Relaxed structures from a DFT study of S substituting for Al at the coincidence interface of Al3Sc(111) with N-terminated TiN(111)

They can include metastable forms and reference structures, such as a clean host or a free molecule. Learned potentials proposed many of the starting structures, and made any amorphous part.

A periodic cell (Al53N48SSc18Ti36), relaxed in r2SCAN with the first 36 atoms held:
156
Lattice="8.6688 5.0049 0 -8.6688 5.0049 0 2.8896 -1.6683 21.8474" pbc="T T T"
Ti 1.438 -0.829 17.757
Ti -2.889 1.67 17.79
Ti -0.014 1.67 17.79
Ti 2.89 1.67 17.79
Ti 5.765 1.67 17.79
Ti -4.341 4.185 17.79
Ti -1.451 4.177 17.757
Ti 1.438 4.185 17.79
Ti 4.328 4.176 17.757
Ti 7.218 4.185 17.79
Ti 0.001 6.675 17.79
Ti 2.876 6.675 17.79
N 0.024 -0.012 19.089
N 2.853 -0.012 19.089
N -1.451 2.543 19.089
N 4.328 2.543 19.089
N -2.866 4.993 19.089
N -0.037 4.993 19.089
N 2.913 4.993 19.089
N 5.742 4.993 19.089
N 1.438 7.548 19.089
N -4.341 2.508 19.23
N 1.438 2.508 19.23
N 7.218 2.508 19.23
Al 1.438 0.788 20.223
Al -5.83 3.368 20.223
Al -2.852 3.368 20.223
Al -0.051 3.368 20.223
Al 2.928 3.368 20.223
Al 5.728 3.368 20.223
Al 8.707 3.368 20.223
Al -1.451 5.793 20.223
Al 4.328 5.793 20.223
Sc -1.451 0.84 20.412
Sc 4.328 0.84 20.412
Sc 1.438 5.845 20.412
Al 1.413 0.845 0.846
Sc -1.479 0.857 0.825
Al -5.82 3.361 0.836
Al -2.915 3.364 0.837
Al -0.037 3.361 0.837
Al 2.866 3.363 0.848
Al 5.74 3.364 0.838
Al 4.298 5.844 0.839
Sc -4.369 5.861 0.819
Al -1.478 5.851 0.837
Sc 1.409 5.861 0.824
Al -0.02 8.374 0.839
Al -2.93 1.695 3.213
Al -0.042 1.706 3.222
Al 2.835 1.702 3.219
Sc -7.275 4.2 3.201
Al -4.391 4.213 3.205
Sc -1.508 4.208 3.168
Al 1.392 4.19 3.222
Sc 4.286 4.203 3.201
Al 7.177 4.214 3.212
Al -2.952 6.705 3.204
Al -0.043 6.698 3.212
Al 2.833 6.695 3.208
Al -1.531 2.554 5.525
Al -2.959 5.048 5.544
Al -0.084 5.057 5.527
Al -0.054 0.066 5.586
Al 4.283 2.524 5.551
Al -5.822 5.046 5.552
Al 2.81 5.022 5.588
Al 5.736 5.043 5.578
Al 1.391 7.536 5.578
Sc 4.271 7.527 5.574
Sc -1.49 7.558 5.574
Sc 1.354 2.559 5.681
Sc -1.437 0.96 7.935
Al -3.043 3.364 7.925
Al 5.784 3.384 7.938
Sc 1.343 5.778 7.934
Sc -4.388 5.876 7.934
Al 4.295 5.876 7.945
Al -1.539 5.963 7.925
Al 2.855 8.323 7.938
Al -0.049 8.365 7.946
Al 1.466 0.78 7.968
Al 2.953 3.351 7.969
S 0.216 3.221 8.499
Sc -1.449 4.178 10.172
Sc 4.338 4.188 10.217
Sc 1.437 9.173 10.218
Al -0.013 1.604 10.435
Al -2.846 1.654 10.39
Al 2.925 1.654 10.396
Al -4.345 4.229 10.396
Al 1.498 4.222 10.437
Al 7.227 4.224 10.384
Al -2.939 6.662 10.395
Al 0.038 6.65 10.391
Al 2.851 6.652 10.382
N -4.329 2.511 11.39
N 1.451 2.505 11.4
N 7.225 2.504 11.39
N 2.922 0.021 11.531
N -1.427 2.474 11.505
N 4.338 2.474 11.531
N -2.917 5.026 11.505
N 0.039 5.012 11.505
N 5.822 5.036 11.53
N 1.444 7.464 11.529
N 2.873 5.037 11.553
N 8.638 5.011 11.553
Ti 1.454 0.822 12.842
Ti -5.782 3.338 12.826
Ti -2.877 3.343 12.822
Ti -0.008 3.345 12.823
Ti 2.909 3.341 12.841
Ti 5.779 3.345 12.826
Ti 8.678 3.34 12.831
Ti -1.44 5.832 12.824
Ti 4.338 5.835 12.831
Ti -1.442 0.839 12.865
Ti 4.341 0.834 12.859
Ti 1.445 5.84 12.864
N -1.444 4.174 14.048
N 1.446 -0.834 14.054
N -2.893 1.678 14.065
N 0.008 1.675 14.066
N 2.887 1.673 14.067
N 5.788 1.674 14.061
N -4.332 4.166 14.061
N 1.446 4.165 14.067
N 4.338 4.175 14.054
N 7.225 4.167 14.068
N -0.007 6.676 14.065
N 2.896 6.679 14.068
Ti -0.002 0.004 15.313
Ti 2.89 0.004 15.31
Ti -4.333 2.509 15.31
Ti -1.445 2.509 15.31
Ti 1.443 2.506 15.311
Ti 4.334 2.504 15.309
Ti 7.223 2.503 15.31
Ti -2.89 5.008 15.308
Ti -0.002 5.007 15.309
Ti 2.889 5.011 15.313
Ti 5.777 5.01 15.309
Ti 1.442 7.512 15.309
N -1.448 0.84 16.569
N 1.442 0.846 16.554
N 4.332 0.838 16.569
N -5.777 3.337 16.554
N -2.899 3.339 16.554
N 0.003 3.338 16.555
N 2.881 3.339 16.554
N 5.782 3.339 16.554
N 8.659 3.337 16.555
N 1.441 5.844 16.569
N -1.448 5.851 16.554
N 4.332 5.853 16.554

A periodic cell (Al53N48SSc18Ti36), relaxed in r2SCAN with the first 36 atoms held:
156
Lattice="8.6688 5.0049 0 -8.6688 5.0049 0 2.8896 -1.6683 21.8474" pbc="T T T"
Ti 1.438 -0.829 17.757
Ti -2.889 1.67 17.79
Ti -0.014 1.67 17.79
Ti 2.89 1.67 17.79
Ti 5.765 1.67 17.79
Ti -4.341 4.185 17.79
Ti -1.451 4.177 17.757
Ti 1.438 4.185 17.79
Ti 4.328 4.176 17.757
Ti 7.218 4.185 17.79
Ti 0.001 6.675 17.79
Ti 2.876 6.675 17.79
N 0.024 -0.012 19.089
N 2.853 -0.012 19.089
N -1.451 2.543 19.089
N 4.328 2.543 19.089
N -2.866 4.993 19.089
N -0.037 4.993 19.089
N 2.913 4.993 19.089
N 5.742 4.993 19.089
N 1.438 7.548 19.089
N -4.341 2.508 19.23
N 1.438 2.508 19.23
N 7.218 2.508 19.23
Al 1.438 0.788 20.223
Al -5.83 3.368 20.223
Al -2.852 3.368 20.223
Al -0.051 3.368 20.223
Al 2.928 3.368 20.223
Al 5.728 3.368 20.223
Al 8.707 3.368 20.223
Al -1.451 5.793 20.223
Al 4.328 5.793 20.223
Sc -1.451 0.84 20.412
Sc 4.328 0.84 20.412
Sc 1.438 5.845 20.412
Sc -1.451 0.837 0.813
Al 1.441 0.824 0.823
Al -5.795 3.349 0.825
Al -2.885 3.345 0.831
Al 2.897 3.349 0.825
Al 5.763 3.35 0.822
Al -0.018 3.35 0.82
Sc -4.337 5.843 0.808
Al -1.446 5.834 0.828
Sc 1.442 5.846 0.814
Al 4.331 5.833 0.828
Al 0.006 8.352 0.828
Al -0.012 1.667 3.166
Al 2.901 1.664 3.171
Sc -7.226 4.177 3.169
Al -4.328 4.165 3.177
Sc -1.439 4.17 3.167
Al 1.442 4.184 3.167
Sc 4.332 4.172 3.169
Al 7.218 4.17 3.19
Al -2.878 6.673 3.177
Al 0.009 6.674 3.2
Al 2.89 6.684 3.188
Al 5.785 6.669 3.198
Al -1.446 2.496 5.545
Sc 1.424 2.518 5.481
Al 4.339 2.491 5.515
Al -5.764 5.012 5.516
Al -2.877 5.001 5.503
Al 0.009 5.014 5.544
Al 2.864 5.043 5.495
Al 8.629 5.013 5.495
Sc -4.327 2.506 5.576
Al 5.772 4.997 5.558
Sc -1.44 7.507 5.576
Al 1.453 7.524 5.556
Al 1.421 0.802 7.72
Al 2.908 3.38 7.726
Sc -4.235 5.788 7.845
Sc -1.427 0.831 7.935
Al -2.857 3.304 7.902
Al 0.058 3.307 7.95
Al 5.817 3.331 7.932
Al -1.398 5.836 7.903
Sc 1.458 5.83 7.935
Al 2.918 8.317 7.933
Al 4.346 5.83 7.96
Al 0.021 8.342 7.958
S 2.802 1.72 9.414
Sc 4.252 4.038 10.224
Sc -1.476 4.195 10.195
Sc -7.146 4.321 10.222
Al 7.236 4.252 10.403
Al 2.83 6.631 10.402
Al 5.802 6.615 10.402
Al 0.068 6.691 10.402
Al -0.042 1.734 10.458
Al -4.368 4.184 10.473
Al 1.373 4.184 10.457
Al -2.911 6.703 10.472
N 7.253 2.535 11.394
N 4.327 7.476 11.394
N -0.019 0.061 11.519
N -1.488 2.491 11.54
N -2.951 5.046 11.517
N 2.833 5 11.519
N 5.792 5.009 11.512
N -0.005 5.058 11.54
N 1.453 7.503 11.512
N 2.942 -0.069 11.648
N 4.426 2.5 11.648
N 1.318 2.583 11.592
Ti 1.471 0.863 12.792
Ti 4.293 0.861 12.828
Ti -2.901 3.35 12.843
Ti 2.882 3.304 12.789
Ti 8.686 3.363 12.831
Ti -1.458 5.849 12.843
Ti 4.325 5.817 12.832
Ti -1.443 0.849 12.869
Ti -0.05 3.369 12.874
Ti 5.796 3.37 12.866
Ti 1.436 5.835 12.869
Ti 2.872 8.317 12.864
N 1.443 -0.82 14.056
N -2.906 1.677 14.067
N -0.003 1.682 14.072
N 2.876 1.679 14.07
N 5.776 1.683 14.075
N -4.346 4.171 14.075
N -1.478 4.193 14.075
N 1.436 4.171 14.073
N 4.324 4.172 14.055
N 7.235 4.182 14.078
N -0.013 6.688 14.066
N 2.888 6.664 14.077
Ti -0.01 0.005 15.316
Ti 2.883 0.006 15.31
Ti -1.464 2.516 15.324
Ti 1.435 2.512 15.308
Ti 4.329 2.51 15.31
Ti 7.228 2.518 15.324
Ti -2.897 5.013 15.318
Ti -0.019 5.019 15.325
Ti 2.884 5.015 15.316
Ti 5.781 5.015 15.315
Ti 1.439 7.508 15.315
Ti 4.324 7.502 15.324
N -1.449 0.842 16.573
N 4.325 0.843 16.575
N 1.439 0.85 16.558
N -5.781 3.338 16.556
N -2.909 3.342 16.561
N -0.003 3.341 16.557
N 2.876 3.338 16.558
N 5.78 3.342 16.557
N 8.663 3.341 16.561
N 1.438 5.843 16.573
N 4.33 5.847 16.561
N -1.455 5.858 16.561

A slab (Al53N48SSc18Ti36), relaxed in r2SCAN with the first 36 atoms held:
156
Lattice="8.6688 5.0049 0 -8.6688 5.0049 0 0 0 33.49" pbc="T T F"
Ti -2.889 1.67 12.505
Ti -0.014 1.67 12.505
Ti 2.89 1.67 12.505
Ti -7.231 4.176 12.472
Ti -4.341 4.185 12.505
Ti -1.452 4.176 12.472
Ti 1.438 4.185 12.505
Ti 4.328 4.176 12.472
Ti 7.217 4.185 12.505
Ti -2.904 6.675 12.505
Ti 0.001 6.675 12.505
Ti 2.876 6.675 12.505
N -1.452 2.543 13.804
N 4.328 2.543 13.804
N -8.645 4.993 13.804
N -5.816 4.993 13.804
N -2.866 4.993 13.804
N -0.037 4.993 13.804
N 2.913 4.993 13.804
N 5.742 4.993 13.804
N 1.438 7.548 13.804
N -4.341 2.508 13.945
N 1.438 2.508 13.945
N -1.451 7.513 13.945
Al -5.83 3.368 14.939
Al -2.852 3.368 14.939
Al -0.051 3.368 14.939
Al 2.928 3.368 14.939
Al 5.728 3.368 14.939
Al -7.231 5.793 14.939
Al -1.451 5.793 14.939
Al 4.328 5.793 14.939
Al 0.038 8.373 14.939
Sc -1.452 0.84 15.127
Sc -4.341 5.845 15.127
Sc 1.438 5.845 15.127
N -0.006 0.004 6.503
N -4.341 2.507 6.503
N -1.451 2.507 6.502
N 1.439 2.507 6.503
N 4.328 2.507 6.502
N -5.786 5.009 6.503
N -2.896 5.009 6.502
N -0.006 5.009 6.502
N 2.884 5.009 6.503
N 5.773 5.009 6.503
N -1.451 7.512 6.504
N 1.439 7.512 6.503
Ti -1.451 0.838 7.33
Ti 1.439 0.838 7.332
Ti -5.786 3.341 7.332
Ti -2.896 3.341 7.332
Ti -0.006 3.341 7.332
Ti 2.884 3.341 7.332
Ti 5.773 3.341 7.332
Ti -4.341 5.843 7.33
Ti -1.451 5.843 7.332
Ti 1.439 5.843 7.33
Ti 4.328 5.843 7.332
Ti -0.006 8.346 7.332
N -2.896 1.673 8.868
N -0.007 1.673 8.868
N 2.884 1.673 8.868
N -7.23 4.176 8.867
N -4.341 4.176 8.868
N -1.451 4.176 8.866
N 1.439 4.176 8.868
N 4.328 4.176 8.867
N 7.218 4.176 8.868
N -2.896 6.678 8.868
N -0.006 6.678 8.868
N 2.883 6.678 8.868
Ti -0.008 0.007 10.025
Ti -4.341 2.508 10.033
Ti -1.451 2.506 10.025
Ti 1.439 2.508 10.033
Ti 4.328 2.506 10.025
Ti -5.783 5.011 10.025
Ti -2.897 5.012 10.024
Ti -0.004 5.011 10.025
Ti 2.882 5.012 10.025
Ti 5.775 5.011 10.025
Ti -1.451 7.513 10.034
Ti 1.439 7.511 10.025
N -1.451 0.84 11.29
N 1.438 0.844 11.277
N -5.781 3.34 11.277
N -2.9 3.34 11.277
N -0.003 3.34 11.276
N 2.879 3.34 11.277
N 5.777 3.34 11.276
N -4.341 5.845 11.29
N -1.451 5.849 11.277
N 1.438 5.845 11.29
N 4.328 5.849 11.277
N -0.01 8.345 11.277
Al -2.906 1.681 17.404
Al 0.005 1.683 17.396
Al 2.877 1.68 17.405
Sc -7.228 4.178 17.379
Al -4.341 4.165 17.399
Sc -1.451 4.178 17.395
Al 1.438 4.164 17.396
Sc 4.328 4.176 17.377
Al -2.885 6.688 17.4
Al -0.015 6.687 17.403
Al 2.894 6.688 17.399
Al -1.452 9.168 17.399
Sc 1.432 2.513 19.747
Al -0.012 0.011 19.758
Sc -4.34 2.512 19.753
Al -1.455 2.517 19.782
Al 4.329 2.514 19.771
Al -5.79 5.01 19.773
Al -2.895 5.012 19.78
Al -0.016 5.011 19.783
Al 2.877 5.016 19.759
Al 5.767 5.013 19.766
Sc -1.451 7.512 19.753
Al 1.436 7.52 19.767
Al 1.434 0.84 22.109
Al -5.771 3.345 22.141
Al 2.885 3.353 22.108
Al 4.321 5.842 22.119
Sc 7.21 5.838 22.131
Sc -4.355 5.856 22.137
Sc 1.442 5.861 22.131
Al -2.885 8.338 22.144
Al -0.003 8.36 22.115
Al -2.881 3.363 22.151
Al -0.021 3.354 22.15
Al -1.458 5.828 22.155
Sc -7.228 4.182 24.436
Sc 4.329 4.179 24.437
Al -2.929 1.691 24.475
Al 0.009 1.668 24.471
Al 2.861 1.69 24.511
Al -4.357 4.223 24.541
Al 1.455 4.174 24.471
Al -2.943 6.673 24.546
Al -0.034 6.709 24.475
Al 7.219 4.229 24.585
Al 2.844 6.661 24.588
Sc -1.459 4.186 24.676
Al -1.43 1.969 26.739
Al 0.476 5.274 26.738
Sc -4.235 2.567 26.837
Sc 1.375 2.555 26.837
Sc -1.442 7.406 26.836
Al 4.278 2.499 26.946
Al -5.791 5.072 26.944
Al 3.041 5.031 27.042
Al 0.065 9.88 27.045
Al 5.757 4.863 27.076
Al 1.567 7.611 27.077
S -1.298 4.095 27.57

A slab (Al53N48SSc18Ti36), relaxed in r2SCAN with the first 36 atoms held:
156
Lattice="8.6688 5.0049 0 -8.6688 5.0049 0 0 0 33.49" pbc="T T F"
Ti -2.889 1.67 12.505
Ti -0.014 1.67 12.505
Ti 2.89 1.67 12.505
Ti -7.231 4.176 12.472
Ti -4.341 4.185 12.505
Ti -1.452 4.176 12.472
Ti 1.438 4.185 12.505
Ti 4.328 4.176 12.472
Ti 7.217 4.185 12.505
Ti -2.904 6.675 12.505
Ti 0.001 6.675 12.505
Ti 2.876 6.675 12.505
N -1.452 2.543 13.804
N 4.328 2.543 13.804
N -8.645 4.993 13.804
N -5.816 4.993 13.804
N -2.866 4.993 13.804
N -0.037 4.993 13.804
N 2.913 4.993 13.804
N 5.742 4.993 13.804
N 1.438 7.548 13.804
N -4.341 2.508 13.945
N 1.438 2.508 13.945
N -1.451 7.513 13.945
Al -5.83 3.368 14.939
Al -2.852 3.368 14.939
Al -0.051 3.368 14.939
Al 2.928 3.368 14.939
Al 5.728 3.368 14.939
Al -7.231 5.793 14.939
Al -1.451 5.793 14.939
Al 4.328 5.793 14.939
Al 0.038 8.373 14.939
Sc -1.452 0.84 15.127
Sc -4.341 5.845 15.127
Sc 1.438 5.845 15.127
S 1.438 2.502 4.792
N 1.439 2.508 6.398
N -4.341 2.507 6.498
N -1.44 2.524 6.52
N 4.317 2.524 6.52
N -8.655 5.011 6.52
N -5.806 5.011 6.52
N -2.908 5.017 6.505
N -0.015 4.991 6.52
N 2.892 4.992 6.52
N 5.785 5.016 6.505
N -1.451 7.512 6.498
N 1.439 7.498 6.505
Ti -1.445 0.843 7.347
Ti -2.91 3.349 7.344
Ti 5.787 3.349 7.344
Ti -4.347 5.848 7.348
Ti 1.439 5.836 7.347
Ti -1.464 5.852 7.344
Ti 4.342 5.852 7.344
Ti -0.006 8.33 7.344
Ti 2.884 8.331 7.344
Ti -0.065 3.375 7.416
Ti 2.943 3.375 7.416
Ti -7.23 5.775 7.416
N 0.001 1.677 8.858
N 2.875 1.678 8.858
N -7.23 4.184 8.85
N -4.338 4.177 8.86
N -1.444 4.172 8.85
N 1.439 4.167 8.859
N 4.321 4.172 8.85
N 7.215 4.177 8.86
N -2.895 6.675 8.859
N -0.004 6.68 8.859
N 2.881 6.68 8.86
N 5.772 6.675 8.859
Ti -0.016 0.009 10.044
Ti -4.341 2.508 10.042
Ti -1.453 2.497 10.045
Ti 1.439 2.508 10.05
Ti -5.776 5.014 10.044
Ti -2.891 5.008 10.032
Ti 0.002 5.016 10.045
Ti 2.875 5.017 10.044
Ti 5.769 5.007 10.033
Ti -4.339 7.502 10.045
Ti -1.451 7.513 10.042
Ti 1.439 7.518 10.033
N 1.438 0.844 11.28
N -5.781 3.34 11.278
N -2.9 3.339 11.278
N -0.003 3.34 11.28
N 2.879 3.34 11.28
N 5.777 3.339 11.278
N -4.335 5.841 11.294
N -1.451 5.85 11.278
N 4.328 5.85 11.278
N 7.212 5.841 11.294
N 1.438 5.851 11.294
N -0.011 8.345 11.278
Al -2.905 1.682 17.403
Al 0.004 1.682 17.399
Al 2.875 1.681 17.405
Sc -7.229 4.177 17.382
Al -4.341 4.166 17.4
Sc -1.451 4.178 17.389
Al 1.438 4.165 17.4
Sc 4.329 4.177 17.381
Al -2.887 6.686 17.401
Al -0.015 6.686 17.402
Al 2.894 6.687 17.399
Al -1.451 9.169 17.399
Sc -4.34 2.512 19.748
Sc -1.452 7.514 19.749
Al -0.009 0.009 19.766
Al -1.454 2.517 19.778
Sc 1.434 2.513 19.752
Al 4.329 2.516 19.774
Al -5.789 5.011 19.774
Al -2.895 5.012 19.778
Al -0.013 5.013 19.778
Al 2.881 5.015 19.766
Al 5.77 5.013 19.769
Al 1.438 7.519 19.77
Sc -1.455 0.842 22.132
Al 1.431 0.837 22.119
Al -5.778 3.345 22.137
Al 5.778 3.341 22.137
Al -2.89 3.355 22.141
Al -0.013 3.351 22.15
Al 2.885 3.358 22.118
Al -1.455 5.84 22.143
Al 4.327 5.85 22.126
Sc -4.349 5.855 22.139
Sc 1.438 5.855 22.132
Al -0.008 8.351 22.123
Sc 1.426 9.181 24.448
Al -2.887 1.686 24.527
Al -0.027 1.655 24.514
Al 2.876 1.682 24.503
Al -4.357 4.216 24.534
Al 1.45 4.214 24.513
Sc 4.327 4.194 24.45
Al 7.215 4.217 24.549
Al -2.935 6.679 24.541
Al -0.009 6.674 24.526
Al 2.854 6.671 24.55
Sc -1.465 4.191 24.555
Sc 1.452 2.511 26.805
Sc -4.298 2.552 26.84
Sc -1.459 7.469 26.84
Al -1.395 2.337 26.886
Al 4.289 2.542 26.932
Al -5.828 5.04 26.927
Al 0.176 5.06 26.886
Al 2.912 5.039 26.984
Al 5.794 4.993 27.007
Al 1.473 7.518 27.011
Al -0.01 9.99 26.988

A slab (Al53N48SSc18Ti36), relaxed in r2SCAN with the first 36 atoms held:
156
Lattice="8.6688 5.0049 0 -8.6688 5.0049 0 0 0 33.49" pbc="T T F"
Ti -2.889 1.67 12.505
Ti -0.014 1.67 12.505
Ti 2.89 1.67 12.505
Ti -7.231 4.176 12.472
Ti -4.341 4.185 12.505
Ti -1.452 4.176 12.472
Ti 1.438 4.185 12.505
Ti 4.328 4.176 12.472
Ti 7.217 4.185 12.505
Ti -2.904 6.675 12.505
Ti 0.001 6.675 12.505
Ti 2.876 6.675 12.505
N -1.452 2.543 13.804
N 4.328 2.543 13.804
N -8.645 4.993 13.804
N -5.816 4.993 13.804
N -2.866 4.993 13.804
N -0.037 4.993 13.804
N 2.913 4.993 13.804
N 5.742 4.993 13.804
N 1.438 7.548 13.804
N -4.341 2.508 13.945
N 1.438 2.508 13.945
N -1.451 7.513 13.945
Al -5.83 3.368 14.939
Al -2.852 3.368 14.939
Al -0.051 3.368 14.939
Al 2.928 3.368 14.939
Al 5.728 3.368 14.939
Al -7.231 5.793 14.939
Al -1.451 5.793 14.939
Al 4.328 5.793 14.939
Al 0.038 8.373 14.939
Sc -1.452 0.84 15.127
Sc -4.341 5.845 15.127
Sc 1.438 5.845 15.127
N -0.006 0.004 6.502
N -4.34 2.507 6.503
N -1.451 2.507 6.502
N 1.439 2.507 6.503
N 4.329 2.507 6.502
N -5.785 5.009 6.502
N -2.895 5.009 6.502
N -0.006 5.009 6.502
N 2.884 5.009 6.502
N 5.773 5.009 6.502
N -1.451 7.512 6.503
N 1.439 7.512 6.502
Ti -1.451 0.838 7.329
Ti 1.439 0.838 7.331
Ti -5.785 3.341 7.331
Ti -2.895 3.341 7.331
Ti -0.006 3.341 7.331
Ti 2.884 3.341 7.331
Ti 5.773 3.341 7.331
Ti -4.34 5.843 7.329
Ti -1.451 5.843 7.331
Ti 1.439 5.843 7.329
Ti 4.328 5.843 7.331
Ti -0.006 8.346 7.331
N -2.895 1.673 8.867
N -0.007 1.673 8.867
N 2.884 1.673 8.867
N -7.23 4.176 8.866
N -4.341 4.176 8.868
N -1.451 4.176 8.866
N 1.439 4.176 8.868
N 4.328 4.176 8.866
N 7.218 4.176 8.868
N -2.896 6.678 8.868
N -0.006 6.678 8.868
N 2.883 6.678 8.868
Ti -0.008 0.007 10.024
Ti -4.341 2.508 10.033
Ti -1.451 2.506 10.025
Ti 1.439 2.508 10.033
Ti 4.328 2.506 10.024
Ti -5.783 5.011 10.025
Ti -2.897 5.012 10.024
Ti -0.004 5.011 10.025
Ti 2.882 5.012 10.024
Ti 5.775 5.011 10.024
Ti -1.451 7.513 10.033
Ti 1.439 7.511 10.025
N -1.451 0.84 11.29
N 1.438 0.844 11.277
N -5.781 3.34 11.276
N -2.9 3.34 11.277
N -0.003 3.34 11.276
N 2.879 3.34 11.277
N 5.777 3.34 11.276
N -4.341 5.845 11.29
N -1.451 5.849 11.277
N 1.439 5.845 11.29
N 4.328 5.849 11.277
N -0.01 8.344 11.276
Al -2.906 1.682 17.403
Al 0.003 1.682 17.399
Al 2.871 1.683 17.401
Sc -7.228 4.177 17.382
Al -4.34 4.164 17.399
Sc -1.451 4.178 17.39
Al 1.437 4.165 17.4
Sc 4.329 4.177 17.381
Al -2.885 6.687 17.399
Al -0.016 6.686 17.403
Al 2.893 6.686 17.4
Al -1.451 9.17 17.4
Sc -1.451 7.517 19.749
Al -0.01 0.01 19.768
Sc -4.343 2.509 19.75
Al -1.455 2.52 19.781
Sc 1.432 2.513 19.752
Al 4.327 2.516 19.771
Al -5.792 5.01 19.771
Al -2.89 5.009 19.775
Al -0.018 5.009 19.781
Al 2.878 5.013 19.769
Al 5.772 5.018 19.768
Al 1.434 7.513 19.769
Sc -1.454 0.844 22.136
Al 1.432 0.84 22.124
Al -5.785 3.343 22.137
Al 5.777 3.345 22.139
Al -2.889 3.353 22.134
Al 2.882 3.352 22.123
Al -1.454 5.838 22.134
Sc -4.346 5.851 22.116
Sc 1.436 5.851 22.137
Al 4.326 5.852 22.14
Al -0.011 8.349 22.136
Al -0.019 3.353 22.161
Al -2.864 1.673 24.54
Al -0.016 1.679 24.514
Sc -7.241 4.182 24.46
Al -4.379 4.184 24.476
Al 1.433 4.19 24.514
Sc 4.321 4.192 24.463
Al -5.762 6.669 24.492
Al -2.918 6.714 24.48
Al 0.015 6.662 24.541
Sc -1.504 4.211 24.595
Al 7.221 4.213 24.577
Al 2.859 6.666 24.576
Sc 1.55 2.454 26.79
Sc -4.197 2.611 26.848
Sc -1.464 7.348 26.849
Al 4.335 2.534 26.949
Al -5.796 5.002 26.944
Al -1.262 2.332 26.971
Al 0.247 4.947 26.974
Al 3.003 5.041 27.039
Al 5.859 5.006 27.032
Al 1.494 7.455 27.031
Al 0.032 9.908 27.041
S -2.153 4.59 27.256

A slab (Al53N48SSc18Ti36), relaxed in r2SCAN with the first 36 atoms held:
156
Lattice="8.6688 5.0049 0 -8.6688 5.0049 0 0 0 33.49" pbc="T T F"
Ti -2.889 1.67 12.505
Ti -0.014 1.67 12.505
Ti 2.89 1.67 12.505
Ti -7.231 4.176 12.472
Ti -4.341 4.185 12.505
Ti -1.452 4.176 12.472
Ti 1.438 4.185 12.505
Ti 4.328 4.176 12.472
Ti 7.217 4.185 12.505
Ti -2.904 6.675 12.505
Ti 0.001 6.675 12.505
Ti 2.876 6.675 12.505
N -1.452 2.543 13.804
N 4.328 2.543 13.804
N -8.645 4.993 13.804
N -5.816 4.993 13.804
N -2.866 4.993 13.804
N -0.037 4.993 13.804
N 2.913 4.993 13.804
N 5.742 4.993 13.804
N 1.438 7.548 13.804
N -4.341 2.508 13.945
N 1.438 2.508 13.945
N -1.451 7.513 13.945
Al -5.83 3.368 14.939
Al -2.852 3.368 14.939
Al -0.051 3.368 14.939
Al 2.928 3.368 14.939
Al 5.728 3.368 14.939
Al -7.231 5.793 14.939
Al -1.451 5.793 14.939
Al 4.328 5.793 14.939
Al 0.038 8.373 14.939
Sc -1.452 0.84 15.127
Sc -4.341 5.845 15.127
Sc 1.438 5.845 15.127
S -4.342 5.841 3.272
Ti -4.341 5.843 5.514
N 4.328 2.537 6.336
N -5.812 4.994 6.336
N -2.869 4.994 6.336
N 0.011 0.013 6.527
N -1.467 2.517 6.527
N 1.43 2.511 6.501
N -0.023 5.018 6.527
N 2.884 4.99 6.527
N 5.772 4.99 6.527
N -1.443 7.516 6.501
N 1.455 7.522 6.527
N 4.328 7.502 6.501
Ti -1.451 0.838 7.346
Ti -0.016 3.346 7.349
Ti 2.92 3.28 7.293
Ti -5.751 3.402 7.293
Ti -2.93 3.402 7.293
Ti -7.16 5.842 7.293
Ti -1.522 5.842 7.293
Ti 1.439 5.843 7.346
Ti 4.328 5.832 7.349
Ti -2.932 8.285 7.293
Ti 0.004 8.351 7.35
N -7.209 4.188 8.844
N -1.473 4.188 8.844
N 4.328 4.151 8.844
N -0.017 1.681 8.879
N 2.842 1.696 8.906
N -4.341 4.129 8.906
N 1.426 4.18 8.879
N 7.23 4.18 8.879
N -2.855 6.701 8.906
N 0.004 6.686 8.879
N 2.885 6.665 8.879
N 5.771 6.665 8.879
Ti -0.002 0.019 10.025
Ti -1.464 2.505 10.025
Ti 1.424 2.517 10.032
Ti -5.763 5.024 9.952
Ti -2.919 5.025 9.951
Ti -0.01 5.024 10.025
Ti 2.874 5.002 10.025
Ti 5.782 5.001 10.024
Ti -4.341 7.488 9.952
Ti -1.437 7.523 10.032
Ti 1.452 7.51 10.025
Ti 4.328 7.497 10.032
N -1.451 0.84 11.289
N 1.446 0.843 11.275
N -5.779 3.348 11.275
N -2.902 3.348 11.275
N -0.011 3.345 11.279
N 2.885 3.333 11.275
N 5.771 3.334 11.274
N -4.341 5.845 11.274
N -1.46 5.847 11.275
N 1.438 5.845 11.289
N 4.328 5.84 11.28
N -0.002 8.349 11.279
Al -2.905 1.682 17.403
Al 0.004 1.682 17.4
Al 2.874 1.681 17.405
Sc -7.229 4.177 17.382
Al -4.341 4.166 17.4
Sc -1.451 4.178 17.389
Al 1.439 4.165 17.4
Sc 4.329 4.177 17.381
Al -2.886 6.687 17.4
Al -0.016 6.686 17.403
Al 2.894 6.688 17.399
Al -1.452 9.169 17.399
Sc -4.341 2.512 19.75
Al -0.009 0.009 19.766
Al -1.454 2.517 19.778
Sc 1.433 2.513 19.753
Al 4.329 2.516 19.774
Al -5.789 5.011 19.774
Al -2.895 5.012 19.777
Al -0.014 5.012 19.778
Al 2.881 5.015 19.766
Al 5.77 5.013 19.769
Sc -1.452 7.514 19.75
Al 1.437 7.519 19.77
Sc -1.455 0.842 22.132
Al 1.431 0.837 22.119
Al -5.778 3.345 22.137
Al 5.778 3.341 22.138
Al -2.89 3.355 22.141
Al 2.885 3.358 22.118
Al -1.455 5.84 22.144
Al 4.327 5.85 22.127
Sc -4.35 5.855 22.138
Sc 1.438 5.855 22.132
Al -0.008 8.351 22.124
Al -0.013 3.351 22.15
Sc 1.426 9.181 24.448
Al -2.887 1.685 24.528
Al -0.027 1.655 24.514
Al 2.876 1.682 24.503
Al -4.358 4.216 24.534
Al 1.45 4.213 24.514
Sc 4.327 4.194 24.451
Al 7.215 4.217 24.549
Al -2.935 6.679 24.541
Al -0.009 6.674 24.527
Al 2.854 6.67 24.55
Sc -1.465 4.19 24.555
Sc 1.452 2.511 26.805
Sc -4.298 2.551 26.84
Sc -1.459 7.469 26.841
Al -1.395 2.337 26.886
Al 4.289 2.542 26.933
Al -5.828 5.04 26.928
Al 0.176 5.06 26.887
Al 2.912 5.039 26.985
Al 5.794 4.993 27.008
Al 1.472 7.518 27.011
Al -0.01 9.99 26.988
